Relaxed surfaces of Hf9TaTlO21 (P-1)

Miller indices refer to the conventional cell with roughly a = 5.1 Å, b = 5.2 Å, c = 29.7 Å, alpha = 83.9°, beta = 87.3°, gamma = 89.5°. A slab's termination, or an adsorbate's site, needn't be the most stable one. Unless it was free, the lattice is the bulk crystal's, which may come from another functional.

A (001) slab (18 Hf, 42 O, 2 Ta and 2 Tl atoms), relaxed in r2SCAN:
64
Lattice="5.1061 0 0 0.0407 5.1696 0 0 0 44.5967" pbc="T T F"
Tl 4.343 2.793 7.796
O 2.939 4.042 9.231
O 3.172 1.409 9.507
O 0.242 3.944 9.846
Hf 1.853 2.772 10.37
Ta 4.014 5.143 10.519
O 0.436 1.266 10.884
O 2.447 4.32 11.674
O 2.728 1.813 12.037
O 4.721 4.628 12.43
Hf 1.188 0.668 12.842
Hf 3.458 3.263 13.349
O 0.024 2.107 13.646
O 1.887 4.394 14.277
O 2.365 1.748 14.593
O 4.248 4 15.171
Hf 0.81 2.836 15.525
Hf 2.998 0.269 15.953
O 4.694 1.395 16.277
O 1.469 4.318 16.917
O 1.919 1.804 17.189
O 3.793 4.748 17.833
Hf 0.346 0.697 18.148
Hf 2.585 3.282 18.579
O 4.276 2.169 18.895
O 1.022 4.393 19.552
O 1.496 1.736 19.799
O 3.345 3.957 20.463
Hf 5.041 2.848 20.774
Hf 2.13 0.267 21.205
O 3.84 1.371 21.507
O 0.595 4.324 22.174
O 1.056 1.812 22.423
O 2.917 4.765 23.09
Hf 4.586 0.7 23.391
Hf 1.716 3.288 23.823
O 3.413 2.179 24.134
O 0.155 4.4 24.797
O 0.629 1.743 25.045
O 2.481 3.967 25.701
Hf 4.172 2.854 26.018
Hf 1.264 0.27 26.449
O 2.964 1.388 26.764
O 4.839 4.332 27.408
O 0.182 1.818 27.679
O 2.063 4.741 28.319
Hf 3.718 0.697 28.643
Hf 0.841 3.3 29.072
O 2.509 2.136 29.426
O 4.392 4.388 30.003
O 4.87 1.742 30.32
O 1.626 4.029 30.95
Hf 3.3 2.873 31.247
Hf 0.423 0.298 31.755
O 2.036 1.508 32.167
O 4.029 4.323 32.559
O 4.31 1.816 32.923
O 1.215 4.87 33.712
Ta 2.743 0.993 34.077
Hf 4.904 3.364 34.227
O 1.409 2.192 34.751
O 3.585 4.727 35.09
O 3.818 2.094 35.365
Tl 2.414 3.343 36.801

A (-114) slab (72 Hf, 168 O, 8 Ta and 8 Tl atoms), relaxed in r2SCAN with the first 118 atoms held:
256
Lattice="7.2949 0 0 2.5773 32.2639 0 0 0 29.424" pbc="T T F"
O 4.228 5.818 11.902
O 5.262 9.644 11.869
Ta 2.793 17.46 11.854
O 4.808 17.868 11.868
O 2.928 19.558 11.851
O 3.182 12.046 11.973
Hf 4.922 20.042 11.983
O 9.492 27.646 12.033
Hf 6.866 17.357 12.052
O 6.997 30.285 12.141
O 5.494 1.891 12.186
Hf 5.91 23.515 12.179
Hf 4.061 26.4 12.228
O 7.071 11.786 12.37
O 8.52 16.241 12.425
O 7.902 23.973 12.428
O 5.953 25.647 12.359
O 6.816 19.406 12.572
Hf 2.493 23.224 12.584
Hf 7.944 26.1 12.619
O 2.614 1.389 12.685
O 7.417 4.019 12.799
O 1.236 7.888 12.813
O 4.356 21.944 12.778
Hf 8.898 29.529 12.833
Hf 4.476 0.142 12.879
O 8.948 31.658 12.996
O 3.591 29.977 13.111
Hf 5.486 29.23 13.228
O 5.606 7.428 13.329
O 8.726 21.483 13.294
O 2.545 25.353 13.308
Hf 3.642 32.106 13.274
O 7.348 27.983 13.422
Hf 2.018 3.272 13.488
Hf 7.468 6.147 13.523
O 3.146 9.966 13.535
O 4.009 3.725 13.748
O 2.059 5.398 13.679
O 1.442 13.131 13.682
O 2.89 17.586 13.737
Hf 5.901 2.971 13.879
Hf 4.052 5.857 13.928
O 4.468 27.481 13.921
O 5.542 31.351 13.966
O 0.47 1.726 14.074
Hf 5.04 9.33 14.124
Hf 3.096 12.015 14.055
O 6.779 17.325 14.134
O 5.154 11.504 14.239
O 4.7 19.727 14.238
O 5.734 23.554 14.205
O 7.034 9.813 14.256
Ta 7.168 11.912 14.253
Hf 1.606 8.961 14.525
O 4.889 1.218 14.575
O 5.954 5.103 14.61
Tl 4.861 15.387 14.634
O 3.454 7.703 14.749
O 2.816 23.114 14.675
Tl 1.409 15.431 14.79
O 7.611 25.714 14.814
O 8.675 29.6 14.849
Hf 4.664 21.857 14.899
O 7.831 7.264 15.219
O 1.57 11.09 15.186
Ta 6.396 18.906 15.171
O 8.41 19.314 15.185
O 6.531 21.005 15.168
O 6.785 13.492 15.29
Hf 8.525 21.488 15.3
Hf 3.173 18.803 15.369
O 5.799 29.092 15.35
O 1.802 3.337 15.503
Hf 2.217 24.961 15.496
Hf 7.664 27.846 15.545
O 3.305 31.731 15.458
O 3.379 13.232 15.687
O 4.828 17.687 15.742
O 4.21 25.42 15.745
O 2.26 27.093 15.676
O 3.124 20.852 15.889
Hf 6.096 24.67 15.901
Hf 4.252 27.546 15.936
O 6.217 2.835 16.002
O 3.725 5.465 16.116
O 4.838 9.334 16.13
O 7.959 23.39 16.095
Hf 5.205 30.976 16.15
Hf 0.784 1.588 16.196
O 2.679 0.84 16.313
O 7.194 31.424 16.428
Hf 9.089 30.676 16.545
Hf 4.667 1.288 16.591
O 1.914 8.874 16.646
O 5.034 22.93 16.611
O 6.147 26.799 16.625
O 3.655 29.429 16.739
Hf 5.62 4.718 16.805
Hf 3.776 7.594 16.84
O 6.748 11.412 16.852
O 5.662 6.844 16.996
O 5.044 14.577 16.999
O 7.612 5.171 17.065
O 6.493 19.032 17.054
Hf 2.209 4.418 17.196
Hf 7.655 7.303 17.245
O 8.071 28.927 17.238
O 6.567 0.533 17.283
O 4.073 3.172 17.391
Hf 1.348 10.776 17.441
Hf 6.699 13.461 17.372
O 3.087 18.772 17.451
O 2.041 25 17.522
O 3.342 11.259 17.573
O 1.462 12.95 17.556
Ta 3.476 13.358 17.57
O 8.302 21.174 17.555
O 7.069 15.023 7.275
Tl 5.92 12.771 7.401
O 5.733 20.742 7.555
O 4.683 17.173 7.667
O 2.788 20.136 8.02
O 7.762 22.916 8.245
O 8.669 26.656 8.191
O 6.756 18.288 8.323
Hf 4.758 19.212 8.262
Ta 6.415 16.238 8.399
O 1.441 16.704 8.37
O 4.858 14.91 8.746
O 5.766 26.095 8.662
Hf 8.691 18.731 8.835
O 4.303 22.669 8.833
O 1.765 0.375 8.851
Hf 3.316 16.207 8.891
Hf 2.273 22.116 8.872
Hf 7.769 25.066 8.903
O 3.438 28.875 8.884
O 2.42 24.254 8.952
Hf 6.206 21.838 9.14
O 8.748 32.073 9.333
Hf 4.368 24.701 9.418
O 3.842 2.591 9.541
O 4.743 6.355 9.487
O 6.91 12.042 9.521
O 8.018 20.595 9.512
Hf 5.249 28.081 9.507
O 7.287 28.633 9.496
O 3.276 18.11 9.586
O 5.411 30.228 9.577
Hf 3.462 31.032 9.563
O 4.363 10.818 9.699
Hf 9.169 27.769 9.755
O 1.848 5.782 9.972
O 5.141 20.111 9.992
O 6.2 23.913 10.04
O 6.87 8.486 10.15
O 3.713 26.562 10.145
Hf 7.357 30.673 10.077
Hf 5.637 1.796 10.183
O 0.383 2.339 10.187
Hf 3.872 4.767 10.229
O 5.803 3.945 10.27
O 6.613 16.198 10.328
Hf 2.277 1.484 10.409
O 8.134 26.031 10.608
Hf 0.462 4.384 10.737
Hf 6.857 10.606 10.718
O 9.19 29.883 10.692
O 4.119 0.278 10.797
Hf 1.349 7.719 10.816
O 1.538 9.957 10.767
O 3.34 8.26 10.919
O 3.278 15.874 10.866
O 8.356 18.33 10.898
O 2.211 22.125 10.862
Hf 5.256 7.484 11.042
Tl 5.264 13.873 10.988
Ta 3.461 10.336 11.144
Tl 1.353 13.805 11.108
O 2.303 3.618 11.346
O 3.851 31.997 11.266
O 6.518 21.689 11.382
O 7.103 6.247 11.462
O 3.994 24.29 11.469
O 5.155 28.146 11.497
Hf 8.324 20.447 11.602
Hf 5.241 10.37 17.822
O 1.115 2.671 17.927
O 2.276 6.527 17.955
O 7.046 9.128 18.042
O 6.462 24.571 17.962
O 3.966 27.199 18.078
O 4.996 31.085 18.158
Tl 4.917 17.013 18.316
Ta 2.809 20.482 18.28
Tl 8.301 16.945 18.436
Hf 8.308 23.334 18.382
O 5.209 12.488 18.526
O 2.93 22.557 18.505
O 4.059 8.693 18.562
O 2.992 14.944 18.558
Hf 4.92 23.099 18.608
O 9.446 30.54 18.627
O 4.374 0.935 18.732
Hf 6.707 20.211 18.706
O 4.732 20.861 18.657
Hf 5.807 26.433 18.687
O 5.431 4.787 18.816
Hf 3.993 29.334 19.015
O 6.951 14.619 19.095
Hf 2.397 26.05 19.195
O 7.762 26.872 19.154
O 5.886 28.479 19.237
Hf 7.928 29.022 19.241
Hf 6.208 0.145 19.347
O 2.557 4.256 19.279
O 6.694 22.332 19.274
O 7.365 6.905 19.384
O 1.128 10.707 19.432
O 4.421 25.036 19.452
Hf 4.395 3.049 19.669
O 1.906 20 19.725
O 0.859 0.59 19.847
O 2.993 12.708 19.838
O 6.277 2.185 19.928
Hf 1.02 2.737 19.916
O 5.546 10.223 19.912
O 6.654 18.776 19.903
O 8.822 24.462 19.937
O 2.428 28.226 19.883
Hf 5.385 32.049 19.861
Hf 1.902 6.116 20.006
O 7.394 31.009 20.091
Hf 7.359 8.98 20.284
O 2.832 1.943 20.54
Hf 5.796 5.752 20.521
O 3.849 6.564 20.472
Hf 2.953 14.61 20.533
O 1.967 8.149 20.591
Hf 3.997 8.702 20.552
Hf 4.873 12.087 20.589
O 4.505 30.443 20.573
O 1.411 15.907 20.678
O 0.504 4.723 20.762
Ta 7.149 14.58 21.025
O 6.808 12.53 21.101
O 4.829 14.114 21.054
O 4.895 4.162 21.233
O 5.803 7.902 21.178
Hf 1.511 11.605 21.162
O 3.482 10.682 21.404
O 1.587 13.645 21.757
O 7.832 10.075 21.869
Tl 7.645 18.047 22.023
O 6.495 15.795 22.149

A (110) slab (54 Hf, 126 O, 6 Ta and 6 Tl atoms), relaxed in r2SCAN with the first 82 atoms held:
192
Lattice="7.2376 0 0 1.6137 29.7015 0 0 0 27.2422" pbc="T T F"
O 2.75 18.043 11.342
O 6.713 20.193 11.418
O 6.812 4.23 11.476
O 0.425 6.86 11.481
Hf 1.45 4.99 11.599
O 6.112 17.67 11.622
Hf 8.009 18.533 11.605
Hf 7.862 26.8 11.734
O 3.312 6.244 11.795
O 2.147 25.138 11.815
Hf 4.834 4.582 11.877
Hf 4.687 12.849 12.005
O 6.584 13.712 11.988
Hf 4.009 26.392 12.011
O 5.033 24.522 12.129
O 5.884 27.152 12.134
O 5.983 11.188 12.192
O 2.946 3.644 12.305
O 2.708 13.339 12.269
Ta 0.933 12.715 12.446
O 1.906 22.539 12.408
O 1.768 10.785 12.479
O 7.078 1.709 12.587
O 7.813 28.771 12.568
O 5.779 8.669 12.737
Hf 2.454 29.527 12.698
Hf 7.238 21.646 12.824
O 2.696 1.066 12.898
O 1.457 19.967 12.997
Hf 5.833 29.118 12.975
O 4.374 19.219 13.139
Hf 3.401 21.17 13.085
Hf 3.91 7.768 13.168
O 5.245 21.98 13.189
O 5.423 6.107 13.251
Hf 7.276 7.363 13.441
O 8.134 17.518 13.36
O 3.946 28.179 13.401
O 1.913 8.148 13.522
Tl 2.831 15.861 13.522
O 1.055 5.484 13.559
Tl 6.291 15.857 13.72
O 7.209 23.57 13.721
O 8.067 26.234 13.683
O 5.176 3.539 13.841
Hf 1.846 24.355 13.801
O 0.989 14.199 13.883
O 3.699 25.611 13.991
O 3.878 9.737 14.053
O 4.749 12.499 14.104
Hf 5.213 23.95 14.074
Hf 5.721 10.548 14.157
O 7.665 11.751 14.245
O 4.813 0.951 14.344
Hf 3.289 2.6 14.267
Hf 1.885 10.072 14.418
Hf 6.669 2.191 14.544
O 3.344 23.049 14.505
O 0.431 0.307 14.655
O 1.31 2.947 14.674
O 7.217 9.179 14.834
Ta 8.189 19.003 14.796
O 7.355 20.933 14.763
O 6.176 28.074 14.938
O 6.414 18.379 14.973
O 3.139 20.529 15.05
O 3.238 4.566 15.108
O 4.089 7.196 15.113
Hf 5.114 5.326 15.231
Hf 4.435 18.869 15.237
O 2.538 18.006 15.254
O 6.976 6.58 15.427
O 5.811 25.474 15.447
Hf 4.289 27.136 15.365
Hf 1.26 4.918 15.508
Hf 1.113 13.185 15.637
O 3.01 14.048 15.62
Hf 7.673 26.728 15.643
O 2.409 11.525 15.824
O 1.459 24.858 15.761
O 2.31 27.488 15.766
O 6.372 13.675 15.9
O 6.106 17.908 7.141
O 2.262 17.831 7.21
O 7.479 20.364 7.507
Ta 7.813 18.578 7.661
O 3.397 20.203 7.673
O 6.09 27.642 7.757
Hf 4.223 18.411 7.868
O 2.218 27.148 8.051
O 5.72 25.115 8.201
Hf 4.302 26.707 8.242
O 1.442 24.511 8.536
Hf 7.537 26.134 8.502
O 3.512 1.372 8.929
O 5.496 22.255 8.872
O 4.124 28.541 9.02
Hf 6.08 29.4 9.099
O 6.402 0.626 9.175
O 2.14 8.641 9.189
Hf 3.67 21.337 9.249
O 5.157 19.659 9.395
O 5.557 8.066 9.492
O 4.275 17.375 9.511
O 7.846 18.719 9.505
Hf 6.953 20.991 9.468
O 1.624 21.694 9.528
Hf 2.152 28.794 9.472
O 1.807 6.064 9.621
Hf 0.419 7.661 9.688
Tl 6.25 15.364 9.699
O 7.605 27.785 9.825
Hf 3.628 7.013 9.924
O 4.758 5.405 10.007
O 3.553 23.305 10.041
O 4.275 25.963 10.043
Tl 2.554 15.273 10.1
Hf 5.425 24.059 10.064
O 1.468 3.165 10.302
Hf 1.575 23.677 10.338
O 7.198 25.332 10.4
O 7.436 9.479 10.547
Hf 2.099 10.419 10.544
O 4.057 11.209 10.548
O 1.153 12.142 10.501
O 4.5 14.221 10.571
Hf 6.923 2.253 10.685
O 1.177 0.604 10.757
Hf 3.025 1.894 10.807
O 6.946 22.759 10.843
Hf 5.42 9.695 10.902
O 4.92 2.653 10.959
O 5.674 29.667 11.024
Ta 4.531 18.669 11.143
O 3.695 20.571 11.127
O 3.633 8.711 11.264
O 2.518 27.763 11.279
O 6.605 3.955 15.963
O 5.489 23.007 15.978
O 5.427 11.147 16.115
Ta 4.592 13.049 16.099
O 3.448 2.051 16.218
Hf 3.702 22.023 16.34
O 4.202 29.065 16.283
Hf 4.484 0.122 16.435
O 2.176 8.958 16.399
O 6.332 1.413 16.486
Hf 2.199 29.465 16.557
O 4.622 17.497 16.671
O 7.97 19.576 16.741
O 5.065 20.509 16.694
Hf 7.024 21.299 16.698
O 1.686 22.239 16.696
O 1.924 6.386 16.842
Hf 7.547 8.041 16.904
O 7.655 28.553 16.941
Tl 6.568 16.445 17.142
O 4.848 5.755 17.199
Hf 3.697 7.659 17.178
O 5.569 8.412 17.201
O 4.365 26.313 17.235
Hf 5.494 24.705 17.318
O 1.517 3.933 17.417
Tl 2.872 16.354 17.543
Hf 1.465 24.057 17.554
O 7.315 25.654 17.621
O 7.498 10.024 17.714
O 1.277 12.999 17.737
O 4.848 14.343 17.731
Hf 6.971 2.924 17.77
Hf 2.17 10.727 17.774
O 3.965 12.058 17.847
O 3.565 23.652 17.75
Hf 5.453 10.381 17.993
O 1.107 1.39 18.067
Hf 3.042 2.318 18.143
O 6.982 23.077 18.053
O 4.998 3.177 18.222
O 3.996 0.645 18.313
O 3.626 9.463 18.371
Hf 1.586 5.584 18.74
O 0.442 7.207 18.706
Hf 4.82 5.011 19
O 3.402 6.602 19.041
O 6.904 4.57 19.191
Hf 4.899 13.307 19.375
O 3.032 4.076 19.485
O 5.726 11.515 19.57
Ta 1.31 13.14 19.581
O 1.643 11.354 19.735
O 6.86 13.887 20.032
O 3.016 13.81 20.101

A (-111) slab (54 Hf, 126 O, 6 Ta and 6 Tl atoms), relaxed in r2SCAN with the first 76 atoms held:
192
Lattice="7.2949 0 0 -0.9357 29.6454 0 0 0 26.9493" pbc="T T F"
O 5.662 6.237 11.425
O 4.838 8.873 11.445
Hf 3.776 6.995 11.53
O -0.479 19.555 11.474
O 3.745 27.1 11.544
Hf 5.295 28.755 11.508
Hf 0.36 6.585 11.814
O 1.914 8.266 11.777
O 0.865 26.46 11.846
Hf 1.883 28.34 11.779
O -0.012 29.083 11.921
O 6.785 13.072 12.05
O 2.89 17.449 11.96
Tl 4.861 15.077 12.067
O 4.008 24.496 12.093
O 2.261 5.647 12.203
Tl 1.409 15.066 12.229
O -0.515 17.071 12.247
O 3.379 12.694 12.336
O 6.281 1.06 12.376
Hf 4.386 1.803 12.517
O 5.404 3.683 12.451
O 4.356 21.877 12.52
Hf 5.91 23.558 12.483
Hf 0.975 1.388 12.789
O 2.525 3.043 12.753
O 6.748 10.588 12.823
Hf 2.493 23.148 12.767
O 1.431 21.27 12.851
O 0.608 23.906 12.872
O 2.875 0.445 13.187
O -0.239 8.05 13.207
Hf 1.348 9.791 13.164
O 4.7 19.299 13.152
Hf 5.208 9.309 13.418
O 5.953 25.505 13.368
O 5.073 28.145 13.431
O 4.139 7.478 13.502
O 3.342 10.202 13.45
Hf 4.061 26.259 13.498
O 0.033 5.482 13.743
O 2.197 27.498 13.733
Ta 6.396 18.212 13.754
Hf 0.649 25.845 13.765
O 4.828 16.872 13.883
Hf 3.173 18.048 13.906
O 1.116 18.591 13.905
O 1.462 11.801 14.002
Hf 6.699 12.344 14.001
O 5.044 13.52 14.024
Hf 1.928 4.547 14.142
O 0.381 2.894 14.174
Ta 3.476 12.18 14.152
O 2.545 24.91 14.163
Hf 5.811 4.133 14.409
O 5.734 22.914 14.405
O 4.8 2.247 14.476
O 3.919 4.887 14.539
O 6.531 20.189 14.456
Hf 4.664 21.082 14.489
O 0.638 0.302 14.72
Hf 1.23 20.601 14.743
O 2.816 22.342 14.7
O 5.173 11.093 14.755
O 1.97 6.486 15.035
Hf 0.084 7.244 15.14
O 1.146 9.122 15.055
O 3.124 19.804 15.084
Hf 1.603 29.004 15.118
O 0.053 27.349 15.154
Hf 3.963 6.834 15.424
O 5.516 8.515 15.387
Hf 5.486 28.589 15.389
O 4.468 26.709 15.456
O 3.591 29.332 15.53
O 6.493 17.698 15.57
O 0.724 0.049 7.562
O 3.668 29.219 7.826
O 0.127 27.158 7.946
Hf 1.581 28.75 8.033
Tl 1.558 15.181 8.123
O 4.389 26.607 8.278
Hf 5.614 28.17 8.269
O 0.419 24.303 8.53
O 3.24 16.946 8.706
O 1.701 3.435 8.793
O 2.688 0.892 8.881
Hf 0.726 1.776 8.933
O 0.79 21.816 8.944
O 4.262 23.766 8.9
O 6.08 2.681 9.037
Hf 2.214 23.383 9.027
O 3.158 10.453 9.096
O 6.177 13.416 9.235
O 5.162 21.195 9.228
Hf 6.227 22.883 9.247
Hf 4.685 1.148 9.29
O 6.969 10.295 9.399
O 6.475 0.123 9.617
O 3.422 7.999 9.648
O 1.05 18.966 9.61
Hf 4.971 9.628 9.676
O 2.322 25.234 9.846
Hf 0.43 26.04 9.769
O 1.62 27.913 9.793
Hf 1.615 9.01 9.902
O 1.468 13.033 9.888
O 0.329 7.535 9.977
Hf 4.327 25.655 10.024
Ta 2.731 17.933 10.114
O 5.957 27.282 10.141
O 3.767 5.179 10.218
O 1.074 16.516 10.17
O 4.872 18.376 10.219
Ta -0.381 12.246 10.297
Hf -0.47 17.833 10.425
Hf 2.959 11.935 10.527
O 6.159 24.682 10.486
O 4.044 2.63 10.601
Hf 5.557 4.284 10.576
O 5.002 11.422 10.553
Hf 2.19 3.922 10.689
O 2.956 19.963 10.72
O 0.282 4.695 10.825
Hf 1.092 20.801 10.778
O 2.245 22.639 10.804
O 1.127 2.002 10.861
Hf 4.917 20.401 11.01
O 4.327 0.075 11.071
O 6.573 22.145 11.11
O 1.605 10.685 11.206
O 3.006 13.335 15.619
O 5.867 5.874 15.846
O 0.429 24.78 15.759
Tl 1.155 15.258 15.856
O 2.964 17.281 15.904
O 2.628 1.29 16.048
O -0.258 13.015 15.964
Tl 4.94 15.386 15.988
O 1.763 3.952 16.068
O 0.639 22.17 16.116
Hf 0.717 2.016 16.24
Hf 2.277 23.765 16.214
O 6.149 3.321 16.324
O 3.051 10.761 16.348
Hf 4.638 1.659 16.356
O 4.269 24.207 16.397
O 4.915 21.571 16.462
Hf 6.157 23.412 16.484
O 6.43 0.768 16.703
O 0.925 19.7 16.696
O 3.289 8.254 16.787
Hf 4.948 9.943 16.892
Hf 0.384 26.588 17.022
O 1.448 28.246 16.988
O 0.307 7.682 17.123
Hf 1.488 9.525 17.124
O 6.915 10.399 17.15
O 3.722 5.804 17.312
O 4.821 18.951 17.339
Hf 4.403 26.046 17.261
O 5.812 27.616 17.304
Hf 3.042 12.493 17.42
Hf -0.426 18.437 17.387
O 2.336 25.645 17.374
Hf 5.509 4.798 17.636
Ta 2.908 18.093 17.648
O 4.984 11.963 17.654
O 6.176 25.136 17.743
Ta -0.145 12.402 17.772
O 1.543 13.798 17.837
O 4.119 3.261 17.896
O 2.342 22.712 17.948
Hf 2.176 4.177 17.992
Hf 0.935 21.318 17.994
O 1.213 2.509 18.132
O 0.205 5.053 18.066
O 1.063 17.374 18.1
Hf 4.82 20.741 18.197
O 1.546 11.339 18.256
O 6.453 22.364 18.271
O 2.85 20.031 18.532
Hf 3.63 7.435 18.653
O 4.782 9.067 18.657
O 3.697 16.911 18.664
O 6.66 19.931 18.79
Hf 0.375 6.856 18.894
O 1.807 8.448 18.966
O 5.585 6.42 19.082
O 6.617 13.351 19.196
O 2.174 5.917 19.358
Tl 0.964 15.119 19.853

A (11-1) slab (54 Hf, 126 O, 6 Ta and 6 Tl atoms), relaxed in r2SCAN with the first 72 atoms held:
192
Lattice="7.2376 0 0 -1.96 30.2564 0 0 0 26.3131" pbc="T T F"
Tl 2.741 15.503 11.126
O -1.152 27.797 11.065
O 5.688 8.269 11.21
O 3.253 22.757 11.238
Tl 6.201 15.523 11.323
O 2.856 3.229 11.383
Hf 4.198 26.917 11.602
Hf 3.819 7.426 11.745
O 0.898 13.897 11.683
O 0.027 20.687 11.749
O 6.988 1.341 11.896
O -1.517 25.278 11.883
Hf 0.345 26.546 11.927
O 5.333 5.787 12.028
Ta 0.861 18.775 12.014
O 2.22 27.316 11.958
Hf -0.052 7.057 12.065
O 1.823 7.846 12.051
O 4.658 12.235 12.107
O 3.049 20.321 12.082
O 4.149 28.974 12.194
Hf -1.21 29.741 12.232
O 2.606 0.74 12.282
O 0.337 11.51 12.337
O -0.914 18.177 12.264
O 1.369 24.704 12.269
O 0.965 5.206 12.408
O 3.787 9.488 12.388
Hf 5.631 10.305 12.394
Hf 4.345 18.695 12.467
O 2.448 17.841 12.587
Hf 2.169 29.368 12.557
Hf 1.794 9.864 12.71
O 5.479 22.769 12.784
O 5.086 3.309 12.922
O 0.282 28.487 13.092
O -0.111 9.027 13.23
Hf 3.574 21.932 13.303
O 2.92 13.955 13.426
Hf 3.199 2.427 13.457
Hf 1.023 13.1 13.546
Hf -0.263 21.491 13.619
O 1.581 22.308 13.626
O 4.403 26.59 13.606
O 4.722 0.799 13.731
O 3.999 7.092 13.745
O 6.282 13.618 13.749
O 5.031 20.286 13.677
Hf 6.578 2.055 13.781
O 1.219 2.821 13.82
O 2.319 11.474 13.931
O 0.71 19.561 13.907
Hf 5.42 24.738 13.949
Ta 4.507 13.02 14
O 3.545 23.949 13.963
O 0.035 26.008 13.986
O 0.34 0.198 14.118
O 3.148 4.48 14.056
Hf 5.023 5.249 14.087
O -0.352 6.518 14.131
O 5.341 11.108 14.264
O 4.47 17.899 14.33
Hf 1.549 24.369 14.268
Hf 1.17 4.878 14.411
O 2.512 28.567 14.63
Tl -0.833 16.272 14.691
O 2.115 9.038 14.775
O -0.32 23.527 14.803
O 6.52 3.998 14.948
Tl 2.627 16.293 14.888
O 4.562 14.666 15.248
Hf 0.625 27.687 15.167
O 2.42 27.266 7.555
O 2.042 7.828 7.71
O -1.442 26.811 7.912
O 5.453 7.342 8.067
O 2.462 17.525 8.127
O 5.851 17.433 8.225
O 3.812 20.021 8.182
Hf 0.64 26.392 8.154
O 3.411 0.551 8.305
Hf 0.292 6.916 8.318
O 2.054 24.806 8.304
O 1.687 5.326 8.432
O -0.282 19.847 8.376
Ta 4.166 18.272 8.539
Hf 3.869 25.843 8.483
Hf 3.482 6.342 8.643
O 1.043 11.435 8.597
O 4.353 30.1 8.648
O 5.012 24.244 8.718
O 0.465 28.301 8.734
Hf 2.413 29.171 8.675
O 4.014 10.595 8.762
Hf 0.572 18.108 8.782
O 4.651 4.782 8.861
Hf 2.026 9.732 8.85
O 0.132 8.831 8.973
Hf -1.512 28.604 9.132
Hf 5.354 9.067 9.293
O 1.814 22.045 9.317
O 1.371 2.503 9.433
O 3.939 27.652 9.586
O 3.53 8.189 9.734
O 6.366 13.13 9.769
Hf -0.018 21.192 9.798
Hf 6.827 1.629 9.946
O 5.179 21.573 10.03
O 0.61 25.867 10.028
Hf 2.939 1.302 10.115
O 4.825 2.115 10.103
Hf 4.605 12.228 10.085
O 2.674 12.906 10.051
O 1.473 19.515 10.15
Hf 3.271 20.877 10.068
O 1.09 0.015 10.21
O 0.225 6.344 10.17
O -0.129 23.237 10.338
Hf 1.747 23.986 10.294
Hf 1.351 4.443 10.449
O 5.956 10.702 10.41
Ta 0.851 12.268 10.378
O 4.181 18.594 10.356
O 6.722 3.694 10.488
O 0.633 17.221 10.534
O 3.528 25.277 10.465
O 3.14 5.78 10.607
Hf 5.132 23.644 10.623
O 2.03 29.7 10.552
O 1.793 10.407 10.714
Hf 4.747 4.136 10.769
O 3.705 21.578 15.299
Hf 0.24 8.203 15.432
O 2.239 26.018 15.364
O 3.354 2.115 15.454
O 1.837 6.521 15.55
O -1.356 28.114 15.504
O 1.161 13.104 15.598
Ta 4.556 19.618 15.628
O -0.582 21.063 15.636
Hf 4.015 27.361 15.588
Hf 3.61 7.906 15.733
O 5.488 8.614 15.668
O 6.24 1.527 15.797
O 3.958 12.349 15.814
O 2.757 19.065 15.766
O 5.146 25.446 15.833
Hf 4.385 0.25 15.916
O 0.538 29.713 15.858
O 4.76 5.947 15.974
O 0.186 10.235 16.068
Hf 1.992 11.164 16.061
Hf -1.459 30.176 16.074
O -1.168 18.632 16.24
Hf 5.368 10.7 16.267
Hf 0.837 19.434 16.268
O 1.826 23.626 16.262
O 1.436 4.139 16.417
O 3.995 29.303 16.585
O 3.542 9.87 16.689
Hf 0.011 22.7 16.721
Hf 6.882 3.203 16.886
Hf 4.816 13.86 17.054
O -0.59 14.737 17.125
O 0.755 27.074 17.086
Hf 3.346 22.118 17.176
O 5.276 22.984 17.156
Hf 2.956 2.656 17.331
O 4.906 3.508 17.279
O 0.349 7.559 17.313
O 1.377 21.253 17.327
Hf 1.873 25.473 17.345
O 1.018 1.701 17.361
O 4.293 20.415 17.437
Hf 1.512 5.975 17.516
O 2.965 14.608 17.539
O 5.711 12.147 17.585
O 3.694 26.511 17.551
O 3.905 1.003 17.707
O 3.32 7.028 17.701
Ta 1.168 13.843 17.684
O 0.988 18.119 17.679
Hf 5.101 24.918 17.703
Hf 4.737 5.437 17.84
O 1.672 12.04 17.871
O -0.055 24.524 17.92
O 6.819 4.991 18.082
O 3.322 24.039 18.287
O 2.955 4.556 18.438
Tl -1.03 17.162 18.382
O 0.947 14.59 19.309
Tl 2.385 16.677 19.27
